Relaxed structures from a DFT study of gaseous Si(SiCl3); name: (trichlorosilyl)silicon

They can include metastable forms and fragments. An ion may have rearranged or come apart. Learned potentials proposed many of the starting structures.

The neutral form of Si(SiCl3) (3 Cl and 2 Si atoms, doublet), relaxed in ωB97X-D3(BJ):
5
pbc="F F F"
Si 0.447 -0.503 2.078
Cl 0.28 1.961 -0.872
Si 0.299 0.067 -0.124
Cl 0.637 -1.169 -1.705
Cl -1.663 -0.355 0.623

The cation of Si(SiCl3) (3 Cl and 2 Si atoms, charge +1, singlet), relaxed in ωB97X-D3(BJ):
5
pbc="F F F"
Si 0.74 1.874 -0.313
Cl -0.745 1.692 1.125
Si 0.26 -0.528 -0.379
Cl 1.029 -1.782 0.944
Cl -1.284 -1.256 -1.377

The anion of Si(SiCl3) (3 Cl and 2 Si atoms, charge -1, triplet), relaxed in ωB97X-D3(BJ):
5
pbc="F F F"
Si 1.451 1.654 -0.965
Cl -1.344 0.754 1.366
Si 0.073 0.082 -0.048
Cl 0.988 -1.493 1.019
Cl -1.168 -0.997 -1.371
